Relaxed crystal structures

HoVO4 (P4/nbm), relaxed in r2SCAN:
{"group": "P4/nbm", "origin": 2, "cell": {"a": 5.398, "c": 4.725}, "sites": [["Ho", "2a", 0.25, 0.25, 0], ["V", "2d", 0.75, 0.25, 0.5], ["O", "8m", 0.0784, 0.9216, 0.2605]]}

HoNbO4 (P2/c), relaxed in r2SCAN:
{"group": "P2/c", "cell": {"a": 5.083, "b": 5.393, "c": 5.29, "beta": 95.55}, "sites": [["Ho", "2e", 0, 0.7588, 0.25], ["Nb", "2f", 0.5, 0.2939, 0.25], ["O", "4g", 0.2621, 0.441, 0.4787], ["O", "4g", 0.2522, 0.0764, 0.0927]]}

HoVO4 (P21/c), relaxed in r2SCAN:
{"group": "P2_1/n", "cell": {"a": 6.661, "b": 6.96, "c": 6.54, "beta": 105.27}, "sites": [["Ho", "4e", 0.2729, 0.1468, 0.0889], ["V", "4e", 0.2967, 0.161, 0.6163], ["O", "4e", 0.2535, 0.9939, 0.413], ["O", "4e", 0.3948, 0.3575, 0.5242], ["O", "4e", 0.4807, 0.1, 0.8388], ["O", "4e", 0.102, 0.2179, 0.7318]]}
